Relaxed structures from a DFT study of interstitial H in a stack of monoclinic HfO2(010) between Mo(110) electrodes with 5.6 more O per nm²

They can include metastable forms and reference structures, such as a clean host or a free molecule. Learned potentials proposed many of the starting structures, and made any amorphous part.

A periodic cell (HHf56Mo75O124), relaxed in HSE06:
256
Lattice="10.59 0 0 -1.6816 10.0883 0 -0.1836 -0.7258 30.254" pbc="T T T"
Mo 7.853 5.654 0.03
Mo 7.578 0.496 0.116
Mo 4.959 2.49 0.074
Mo 7.626 3.087 0.106
Mo -0.198 3.838 0.145
Mo -0.068 6.476 0.094
Mo 8.095 8.334 0.087
Mo 0.164 9.131 0.14
Mo 6.166 1.385 2.145
Mo 3.745 3.437 2.139
Mo 3.992 6.118 2.128
Mo 4.214 8.789 2.114
Mo 6.981 9.492 2.149
Mo 0.767 0.047 2.165
Mo 3.47 0.717 2.172
Mo 8.953 2.09 2.243
Mo 1.01 2.711 2.185
Mo 6.448 4.099 2.247
Mo 9.13 4.775 2.241
Mo 1.29 5.45 2.225
Mo 6.653 6.778 2.225
Mo -1.183 7.413 2.224
Mo 1.517 8.097 2.212
Mo 7.406 0.407 4.381
Mo 10.099 1.068 4.388
Mo 2.246 1.751 4.379
Mo 4.942 2.415 4.363
Mo 7.657 3.101 4.373
Mo -0.203 3.76 4.423
Mo 2.51 4.462 4.376
Mo 5.186 5.1 4.396
Mo 7.925 5.774 4.423
Mo 0.043 6.442 4.425
Mo 2.772 7.144 4.392
Mo 5.474 7.792 4.381
Mo 8.193 8.472 4.426
Mo 0.297 9.128 4.412
Mo 3.022 9.808 4.353
Mo 6.205 1.382 6.496
Mo 1.066 2.758 6.524
Mo 6.406 4.085 6.544
Mo 0.769 0.032 6.644
Mo 3.505 0.743 6.575
Mo 8.914 2.06 6.594
Mo 3.733 3.433 6.625
Mo 9.178 4.77 6.606
Mo 1.282 5.455 6.64
Mo 3.974 6.123 6.646
Mo 6.672 6.776 6.6
Mo 1.522 8.135 6.605
Mo 4.242 8.816 6.598
Mo 6.958 9.445 6.608
Mo -1.198 7.42 6.666
Mo 10.175 1.294 8.644
Mo 3.059 9.844 8.605
Mo 2.247 1.741 8.75
Mo 5.038 2.37 8.689
Mo 7.589 2.936 8.664
Mo 7.863 5.613 8.689
Mo 0.258 9.191 8.692
Mo 7.404 0.39 8.805
Mo -0.196 3.891 8.815
Mo 2.438 4.292 8.786
Mo 5.279 5.087 8.801
Mo 5.471 7.785 8.813
Mo 0.09 6.545 8.901
Mo 2.699 7.236 8.858
Mo 7.986 8.43 8.88
O 9.324 0.07 9.955
O 3.562 5.455 10.017
O 9.44 5.399 10.144
O -0.917 8.124 10.179
O -0.25 2.522 10.518
O 2.396 2.896 10.526
O 4.081 7.898 10.516
O 2.14 0.246 10.595
O 6.537 5.256 10.57
O 1.374 7.107 10.629
O 6.813 7.864 10.57
O 5.01 2.791 10.663
O 7.755 2.935 10.675
O 7.03 0.359 10.925
Hf 3.661 1.465 11.431
Hf 8.062 6.398 11.429
Hf 8.794 1.406 11.478
Hf 2.939 6.447 11.693
Hf 0.317 8.674 11.841
Hf 0.968 3.436 11.911
Hf 5.472 8.737 11.944
Hf 6.339 3.626 11.952
O 2.067 9.711 12.466
O 2.616 4.685 12.6
O 8.875 -0.299 12.733
O 7.984 4.791 12.706
O -1.158 7.319 12.826
O -0.407 2.239 13.044
O 2.251 2.2 13.026
O 4.886 2.299 13.093
O 6.779 7.275 13.079
O 4.128 7.385 13.076
O 7.556 2.283 13.159
O 1.5 7.353 13.156
O 0.081 4.73 13.321
O 5.306 4.815 13.342
O -0.661 9.73 13.389
O 6.28 -0.304 13.555
Hf 8.206 8.546 13.995
Hf 3.673 3.704 14.086
Hf 8.969 3.708 14.091
Hf 2.861 8.775 14.139
H 9.135 0.628 14.29
Hf 1.024 1.387 14.507
Hf 0.185 6.422 14.515
Hf 6.23 1.445 14.577
Hf 5.456 6.468 14.554
O 9.692 0.384 15.058
O 4.457 0.407 15.217
O 3.708 5.425 15.215
O 9.034 5.415 15.224
O 2.392 2.788 15.55
O 7.696 2.84 15.627
O -1.05 7.841 15.598
O 6.902 7.848 15.573
O 1.588 7.854 15.64
O -0.24 2.736 15.685
O 5.023 2.843 15.708
O 4.239 7.854 15.695
O 1.08 5.39 16.002
O 6.364 5.413 16.039
O 1.802 0.373 16.075
O 7.162 0.419 16.108
Hf 3.602 1.448 16.741
Hf 2.807 6.47 16.718
Hf 8.098 6.464 16.707
Hf 8.875 1.492 16.795
Hf 1.038 3.678 17.141
Hf 0.218 8.71 17.139
Hf 5.52 8.741 17.14
Hf 6.327 3.698 17.156
O 3.624 -0.308 17.807
O 8.983 -0.306 17.753
O 2.783 4.718 17.801
O 8.078 4.737 17.82
O -0.391 2.318 18.218
O 4.905 2.3 18.208
O -1.208 7.355 18.157
O 4.08 7.35 18.201
O 2.248 2.303 18.261
O 7.564 2.303 18.273
O 1.439 7.338 18.28
O 6.734 7.36 18.261
O 0.143 4.746 18.633
O 1.008 -0.324 18.674
O 6.301 -0.32 18.668
O 5.429 4.746 18.652
Hf 3.696 3.705 19.325
Hf 8.998 3.717 19.334
Hf 2.861 8.733 19.313
Hf 8.168 8.738 19.308
Hf 0.987 1.414 19.758
Hf 6.277 1.419 19.766
Hf 0.162 6.472 19.76
Hf 5.441 6.488 19.75
O 4.546 0.376 20.419
O 9.831 0.387 20.396
O 3.704 5.437 20.412
O 9.006 5.447 20.407
O 2.421 2.804 20.789
O 7.711 2.818 20.777
O 1.582 7.866 20.794
O 6.872 7.874 20.78
O -0.23 2.818 20.873
O 5.062 2.814 20.87
O -1.067 7.864 20.864
O 4.224 7.858 20.892
O 1.068 5.421 21.242
O 6.358 5.436 21.233
O 1.897 0.384 21.267
O 7.196 0.386 21.259
Hf 3.634 1.424 21.924
Hf 8.932 1.442 21.92
Hf 2.793 6.483 21.935
Hf 8.081 6.495 21.914
Hf 6.35 3.701 22.335
Hf 1.062 3.672 22.354
Hf 0.223 8.73 22.36
Hf 5.5 8.739 22.365
O 8.932 -0.293 23.027
O 2.794 4.735 23.007
O 8.087 4.75 22.981
O 3.631 -0.299 23.051
O -0.361 2.292 23.393
O 4.919 2.3 23.381
O 7.569 2.311 23.424
O 1.428 7.345 23.444
O -1.216 7.37 23.393
O 4.065 7.363 23.436
O 6.718 7.351 23.444
O 2.279 2.297 23.483
O 6.255 -0.295 23.836
O 0.153 4.74 23.821
O 5.435 4.739 23.829
O 1.024 -0.301 23.875
Hf 3.699 3.685 24.5
Hf 9.001 3.708 24.48
Hf 8.186 8.767 24.499
Hf 2.87 8.772 24.559
Hf 6.268 1.454 24.934
Hf 0.165 6.444 24.94
Hf 1.035 1.403 25.025
Hf 5.454 6.455 24.956
O 3.737 5.37 25.643
O 9.016 5.436 25.594
O 9.956 0.329 25.707
O 4.614 0.37 25.752
O 7.68 2.871 25.901
O 1.602 7.8 25.942
O 6.929 7.876 25.93
O -0.27 2.816 26.023
O 5.074 2.828 26.029
O 2.387 2.865 25.999
O -1.016 7.857 26.114
O 4.255 7.776 26.194
O 7.295 0.343 26.282
O 6.406 5.479 26.424
O 2.092 0.359 26.5
O 1.033 5.411 26.462
Hf 8.87 1.52 27.068
Hf 3.671 1.681 27.183
Hf 2.788 6.357 27.152
Hf 8.151 6.513 27.154
Hf 5.676 8.765 27.407
Hf 6.408 3.752 27.549
Hf 0.312 8.649 27.48
Hf 0.846 3.632 27.643
O 7.397 2.211 28.341
O 8.056 4.85 28.256
O 8.683 -0.088 28.411
O -0.463 2.199 28.538
O 2.155 2.356 28.535
O 4.719 3.053 28.528
O 6.795 7.394 28.504
O 2.005 7.791 28.465
O 2.157 4.936 28.56
O -0.882 7.219 28.68
O 3.907 0.486 28.885
O 4.217 6.056 28.872
O 1.106 -0.268 28.957
O 4.501 8.789 29.073
Mo 9.917 0.399 30.078
Mo 2.135 1.014 30.213
Mo 5.011 4.475 30.191
Mo 2.472 6.352 30.175
Mo 5.397 7.069 30.197
Mo 2.653 8.995 30.209
Mo 2.162 3.662 30.251
